Relaxed surfaces of LiGe2GaN4 (I-42m)

Miller indices refer to the conventional cell with roughly a = 4.4 Å, c = 9.1 Å. A slab's termination, or an adsorbate's site, needn't be the most stable one. Unless it was free, the lattice is the bulk crystal's, which may come from another functional.

A (102) slab (7 Ga, 14 Ge, 7 Li and 28 N atoms), relaxed in r2SCAN:
56
Lattice="4.3691 0 0 0 12.6096 0 0 0 23.6591" pbc="T T F"
N 0.882 4.735 6.811
Li 0.071 0.102 6.982
N 1.187 1.728 7.108
N 0.99 11.015 7.072
N 1.07 7.91 7.191
Ge 0.213 3.196 7.326
Ga 0.117 6.284 7.278
Ge 0.196 9.518 7.394
Ge 2.176 1.637 8.637
Li 2.177 4.787 8.58
N 3.176 9.48 8.583
Ga 2.149 11.159 8.57
N 3.25 0.114 8.7
N 3.277 3.163 8.667
N 3.278 6.441 8.74
Ge 2.183 7.924 8.711
Ge 4.361 0.128 10.213
N 1.058 1.661 10.189
N 1.087 7.928 10.232
Ga 4.355 3.256 10.292
N 1.056 4.883 10.329
Ge 4.354 6.408 10.3
Li 4.35 9.612 10.268
N 1.122 11.239 10.257
N 3.299 0.108 11.768
Li 2.174 1.763 11.83
N 3.217 6.456 11.773
Ga 2.162 8.068 11.83
Ge 2.164 11.242 11.801
N 3.299 3.419 11.891
Ge 2.164 4.895 11.858
N 3.217 9.68 11.886
N 1.056 11.253 13.33
Ga 4.355 0.271 13.367
Ge 4.361 3.399 13.447
N 1.122 4.897 13.402
Li 4.35 6.525 13.391
N 1.087 8.208 13.427
Ge 4.354 9.728 13.359
N 1.058 1.865 13.47
Ge 2.183 8.212 14.948
N 3.278 9.696 14.919
N 3.277 0.364 14.992
Ge 2.176 1.89 15.022
N 3.25 3.413 14.959
Ga 2.149 4.977 15.089
N 3.176 6.656 15.076
Li 2.177 11.349 15.079
Ge 0.213 0.33 16.333
Ge 0.196 6.618 16.265
Ga 0.117 9.852 16.381
N 1.07 8.226 16.469
N 1.187 1.799 16.551
N 0.99 5.121 16.587
Li 0.071 3.424 16.677
N 0.882 11.401 16.848

A (110) slab (4 Ga, 8 Ge, 4 Li and 16 N atoms), relaxed in r2SCAN:
32
Lattice="5.496 0 0 -2.0228 5.1102 0 0 0 26.4176" pbc="T T F"
N 0.959 2.956 6.72
Ga 2.199 2.109 7.749
Ge -0.051 3.639 7.96
Li 5.288 0.008 8.496
N 1.867 0.381 8.49
N 3.685 3.052 8.489
N 0.52 3.25 9.895
N 4.356 0.642 10.18
Ge 4.319 2.506 10.153
Ge 0.587 5.102 10.153
Li 1.563 2.541 11.534
N 1.694 0.551 11.681
N 3.461 3.151 11.681
Ga 3.328 5.076 11.693
N 4.344 0.65 13.205
Ge 4.33 2.528 13.209
N 0.585 3.205 13.212
Ge 0.571 5.083 13.209
N 1.725 0.596 14.737
Ga 1.592 2.521 14.724
N 3.431 3.107 14.736
Li 3.3 5.096 14.884
N 0.597 3.198 16.238
Ge 4.346 2.547 16.264
Ge 0.56 5.061 16.265
N 4.28 0.695 16.523
N 1.948 0.497 17.929
Li 1.528 2.563 17.922
N 3.604 2.936 17.928
Ge 3.708 1.084 18.457
Ga -1.561 4.664 18.668
N 4.718 0.401 19.697

A (103) slab (10 Ga, 20 Ge, 10 Li and 40 N atoms), relaxed in r2SCAN with the first 30 atoms held:
80
Lattice="8.2695 0 0 2.3084 8.4277 0 0 0 26.5102" pbc="T T F"
N 4.881 2.092 11.156
N 6.035 6.306 11.156
Ge 6.633 2.713 11.388
Ge 7.787 6.927 11.388
N 7.761 1.241 11.653
N 8.915 5.454 11.653
Li 1.344 1.897 12.01
Li 2.499 6.111 12.01
N 2.604 0.388 12.367
N 3.758 4.602 12.367
Ge 4.325 1.08 12.633
Ge 5.479 5.294 12.633
N 6.671 3.867 12.864
N 7.825 8.08 12.864
Ga 7.306 0.264 13.255
Ga 8.46 4.478 13.255
N 1.418 3.04 13.646
N 2.572 7.254 13.646
Ge 3.171 3.662 13.878
Ge 4.325 7.875 13.878
N 4.299 2.189 14.143
N 5.453 6.403 14.143
Li 6.151 2.845 14.5
Li 7.306 7.059 14.5
N 7.411 1.336 14.857
N 8.565 5.55 14.857
Ge 0.862 2.029 15.123
Ge 2.017 6.243 15.123
N 2.054 0.601 15.354
N 3.208 4.815 15.354
Li 0.382 0.126 6.937
N 2.445 2.466 7.324
N 3.565 6.905 7.368
N 5.454 2.127 7.632
N 6.553 6.327 7.682
Ge 4.015 3.133 7.801
Ge 5.2 7.416 7.886
Ga 7.02 2.509 8.422
Ga 8.15 6.646 8.442
N 8.317 1.131 8.632
N 9.468 5.339 8.654
Ge 2.941 5.962 8.806
Ge 1.817 1.777 8.865
N 4.082 4.499 9.111
N 2.952 0.306 9.206
Li 4.822 0.937 9.401
Li 5.947 5.133 9.392
N 7.239 3.683 9.889
N 8.385 7.889 9.876
Ge 7.811 0.106 10.148
Ge 8.975 4.34 10.146
N 1.858 2.909 10.391
N 3.008 7.104 10.372
Ga 3.649 3.537 10.759
Ga 4.785 7.731 10.788
Ga 3.856 1.19 15.722
Ga 5.004 5.432 15.751
N 6.225 3.977 16.119
N 7.374 8.175 16.137
Ge 6.793 0.378 16.359
Ge 7.944 4.628 16.368
N 9.1 3.175 16.621
N 10.267 7.371 16.634
Li 2.679 3.79 17.099
Li 3.83 7.976 17.13
N 3.952 2.292 17.307
N 5.127 6.483 17.397
Ge 5.683 2.976 17.643
Ge 6.85 7.163 17.704
N 6.873 1.515 17.88
N 8.035 5.743 17.855
Ga 8.686 2.04 18.071
Ga 9.837 6.194 18.088
Ge 3.319 1.138 18.63
Ge 4.505 5.262 18.702
N 1.592 0.915 18.843
N 2.76 5.106 18.863
N 6.771 8.29 19.145
N 5.522 3.892 19.183
Li 6.055 0.839 19.577

A (112) slab (4 Ga, 8 Ge, 4 Li and 16 N atoms), relaxed in r2SCAN with the first 12 atoms held:
32
Lattice="5.496 0 0 0 6.1788 0 0 0 24.2805" pbc="T T F"
Li 2.023 0 11.458
Ge 4.771 1.545 11.458
Ga 2.023 3.089 11.458
Ge 4.771 4.634 11.458
N 0.175 3.089 12.019
N 0.128 0 12.089
N 3.026 1.587 12.14
N 3.026 4.592 12.14
Ga 0.286 0 14.014
Ge 3.034 1.545 14.014
Li 0.286 3.089 14.014
Ge 3.034 4.634 14.014
N 0.297 3.09 7.485
Ge 0.873 1.786 8.691
Li 3.899 3.09 8.681
Ge 0.873 4.394 8.691
N 1.776 0 8.791
Ga 3.624 0 9.103
N 4.692 1.478 9.601
N 1.952 3.09 9.576
N 4.693 4.703 9.602
N 3.935 0.013 14.572
N 3.887 3.079 14.625
N 1.295 1.501 14.722
N 1.294 4.671 14.71
Ge 1.675 1.422 16.536
Ga 3.913 3.356 16.501
Ge 1.166 4.585 16.63
N 2.176 3.04 17.181
N 5.046 4.392 17.381
N 1.937 6.107 17.399
Li 3.761 5.663 18.079

A (211) slab (6 Ga, 12 Ge, 6 Li and 24 N atoms), relaxed in r2SCAN with the first 18 atoms held:
48
Lattice="5.496 0 0 0.2862 8.2645 0 0 0 25.2537" pbc="T T F"
Ge 1.011 1.792 10.583
N 2.134 6.59 10.851
Ga 0.286 7.11 11.06
N 1.02 3.514 11.322
Ge 4.771 4.162 11.538
N 0.159 0.63 11.779
Li 3.759 1.215 12.015
N 4.779 5.916 12.199
Ge 3.034 6.532 12.493
N 3.87 3.065 12.761
Ga 2.023 3.585 12.97
N 3.043 8.254 13.233
Ge 1.011 0.638 13.448
N 2.182 5.37 13.69
Li 0.286 5.955 13.926
N 1.02 2.391 14.109
Ge 4.771 3.007 14.403
N 0.397 7.805 14.671
N 3.321 4.616 7.264
N 2.921 3.239 7.504
Ga 1.983 5.936 7.462
N 2.138 7.67 7.899
Ge 1.144 3.1 7.97
N 0.615 4.795 8.013
Li 0.329 8.256 8.139
Ge 4.482 5.282 8.676
N 0.123 1.87 8.858
Ga 3.765 2.423 9.107
N 4.71 7.023 9.313
Ge 2.96 7.683 9.526
N 3.894 4.116 9.959
N 2.734 1.202 10.133
Li 2.043 4.76 10.243
Ga 3.765 0.004 14.934
N 4.775 4.699 15.146
Ge 3.038 5.351 15.4
N 3.94 1.82 15.594
Li 2.071 2.382 15.898
N 3.002 7.102 16.061
Ge 1.223 7.682 16.413
N 2.12 4.293 16.615
Ga 0.268 4.885 16.887
Ge 5.087 2.016 17.071
N 1.083 1.115 17.158
N 0.246 6.636 17.473
Li 3.967 7.131 17.799
N 4.745 3.535 17.933
Ge 2.894 3.84 18.289
